Relaxed structures: InP0.0625Sb0.9375/Cd0.5625Mg0.4375Te on MgTe(110)

Each layer is strained to the substrate's lattice, and an alloy is one quasirandom cell.

Bulk InP0.0625Sb0.9375, strained in its (110) plane (InP0.0625Sb0.9375), relaxed in r2SCAN+rVV10:
{"group": "Pmm2", "cell": {"a": 9.125, "b": 9.208, "c": 12.904}, "sites": [["In", "2e", 0.2479, 0, 0.2465], ["In", "2e", 0.2489, 0, 0.7497], ["In", "2f", 0.2341, 0.5, 0.7592], ["In", "2f", 0.2502, 0.5, 0.2493], ["In", "2g", 0, 0.2499, 0.4999], ["In", "2g", 0, 0.2659, 0.9901], ["In", "2h", 0.5, 0.2509, 0.9995], ["In", "2h", 0.5, 0.252, 0.5027], ["P", "1b", 0, 0.5, 0.8752], ["Sb", "1a", 0, 0, 0.3751], ["Sb", "1a", 0, 0, 0.8767], ["Sb", "1b", 0, 0.5, 0.3754], ["Sb", "1c", 0.5, 0, 0.3753], ["Sb", "1c", 0.5, 0, 0.8753], ["Sb", "1d", 0.5, 0.5, 0.3757], ["Sb", "1d", 0.5, 0.5, 0.8742], ["Sb", "4i", 0.2467, 0.2526, 0.1221], ["Sb", "4i", 0.2474, 0.2532, 0.6287]]}

Bulk Cd0.5625Mg0.4375Te, strained in its (110) plane (9 Cd, 7 Mg and 16 Te atoms), relaxed in r2SCAN+rVV10:
32
Lattice="9.1245 0 0 0 12.904 0 0 0 9.2348" pbc="T T T"
Cd 4.574 0.042 1.141
Te 2.305 4.83 1.124
Te 6.842 11.27 1.125
Cd 9.121 0.024 1.15
Te 6.806 4.797 1.155
Cd 9.109 6.438 1.15
Mg 4.563 6.451 1.153
Te 2.29 11.295 1.151
Te 4.593 1.604 3.492
Te 9.108 1.636 3.466
Mg 6.842 3.235 3.464
Cd 2.297 3.252 3.468
Te 4.562 8.006 3.463
Te 9.119 8.056 3.463
Cd 2.293 9.685 3.465
Cd 6.826 9.697 3.468
Mg 4.564 0.006 5.773
Cd 9.114 0.015 5.777
Te 2.303 4.838 5.807
Te 6.808 4.803 5.771
Cd 9.108 6.444 5.778
Mg 4.564 6.452 5.774
Te 2.303 11.306 5.773
Te 6.814 11.283 5.805
Te 4.562 1.633 8.04
Te 9.121 1.657 8.08
Mg 2.283 3.225 8.081
Mg 6.838 3.233 8.08
Te 4.603 8.022 8.082
Te 9.106 8.076 8.082
Cd 2.308 9.671 8.077
Mg 6.841 9.674 8.079

A superlattice of the two layers (18 Cd, 32 In, 14 Mg, 2 P, 30 Sb and 32 Te atoms), relaxed in r2SCAN:
128
Lattice="9.1245 0 0 0 12.904 0 0 0 36.8859" pbc="T T T"
Sb 2.249 4.776 1.069
Sb 6.876 4.769 1.069
Sb 2.247 11.396 1.141
Sb 6.897 11.353 1.074
In 9.122 6.422 1.226
In 4.59 0.005 1.256
In 4.564 6.343 1.288
In 9.11 0.136 1.441
Sb 4.565 1.742 3.447
In 2.132 3.229 3.418
In 6.994 3.231 3.424
Sb 4.569 8.151 3.433
Sb 9.121 8.158 3.427
In 2.285 9.784 3.43
In 6.843 9.805 3.407
P -0.001 1.719 3.484
In 0 0.207 5.612
In 4.563 0.094 5.721
Sb 2.26 4.884 5.712
Sb 6.868 4.886 5.717
In 0.002 6.548 5.732
In 4.564 6.513 5.719
Sb 2.254 11.408 5.725
Sb 6.872 11.408 5.716
Sb 0.001 1.682 8.045
Sb 4.563 1.696 8.037
In 2.272 3.319 8.043
In 6.854 3.319 8.046
Sb 4.563 8.149 8.042
Sb 0.001 8.152 8.041
In 6.862 9.809 8.047
In 2.264 9.81 8.054
In 0 6.545 10.346
In 4.563 0.098 10.352
Sb 2.259 4.883 10.376
Sb 6.867 4.882 10.379
In 4.563 6.507 10.36
Sb 2.254 11.417 10.378
Sb 6.872 11.415 10.373
In 0 0.211 10.482
P 0 1.707 12.62
Sb 4.562 1.713 12.649
Sb 4.563 8.144 12.644
In 2.138 3.203 12.652
In 6.987 3.203 12.656
Sb 0 8.15 12.653
In 2.285 9.779 12.661
In 6.84 9.78 12.658
In 0.001 0.245 14.769
Sb 2.257 4.892 14.925
Sb 6.868 4.893 14.929
In 4.562 6.52 14.934
Sb 2.248 11.436 14.933
Sb 6.876 11.438 14.931
In 4.561 0.115 14.956
In 0.001 6.561 14.971
In 6.835 9.697 17.147
Sb 0.001 1.635 17.229
In 2.28 3.245 17.194
In 6.844 3.243 17.194
In 2.29 9.697 17.152
Sb 4.561 1.64 17.313
Sb -0.001 8.102 17.307
Sb 4.563 8.059 17.296
Cd 4.566 0.009 19.549
Cd 9.115 6.456 19.537
Cd 0 12.889 19.47
Te 2.304 4.801 19.602
Te 6.819 4.776 19.624
Mg 4.57 6.43 19.574
Te 2.29 11.217 19.587
Te 6.838 11.21 19.589
Te 4.604 1.517 21.949
Te 9.099 1.534 21.864
Cd 2.294 3.135 21.91
Mg 6.845 3.146 21.898
Te 4.561 7.911 21.926
Te 9.121 7.961 21.932
Cd 2.291 9.585 21.904
Cd 6.829 9.59 21.915
Te 2.311 4.748 24.238
Te 6.806 4.714 24.198
Cd 9.111 6.345 24.239
Mg 4.568 6.364 24.233
Te 2.308 11.238 24.194
Te 6.809 11.21 24.234
Mg 4.567 12.843 24.227
Cd 9.112 12.848 24.203
Te 4.561 1.558 26.485
Te 9.118 1.584 26.515
Mg 2.285 3.145 26.508
Mg 6.832 3.157 26.503
Te 4.599 7.948 26.521
Te 9.093 8.003 26.521
Cd 2.298 9.595 26.493
Mg 6.83 9.603 26.498
Te 6.802 4.722 28.802
Te 2.313 4.753 28.775
Mg 4.567 6.377 28.818
Cd 9.111 6.354 28.814
Te 2.283 11.217 28.806
Te 6.842 11.188 28.778
Cd 4.572 12.86 28.812
Cd 9.115 12.859 28.831
Cd 2.297 3.16 31.106
Mg 6.839 3.172 31.104
Te 4.56 7.914 31.136
Te 9.12 7.967 31.129
Cd 2.294 9.596 31.109
Cd 6.824 9.603 31.107
Te 4.603 1.527 31.158
Te 9.096 1.556 31.166
Te 6.795 4.739 33.398
Te 2.318 4.762 33.437
Cd 9.114 6.349 33.439
Te 2.311 11.217 33.416
Te 6.804 11.191 33.443
Mg 4.564 12.823 33.423
Mg 4.562 6.397 33.468
Cd 9.116 12.812 33.479
Te 4.564 1.548 35.69
Mg 2.287 3.154 35.695
Mg 6.837 3.165 35.683
Te 9.109 8.024 35.726
Mg 6.842 9.637 35.747
Te 9.122 1.578 35.798
Te 4.574 7.99 35.774
Cd 2.279 9.705 35.819
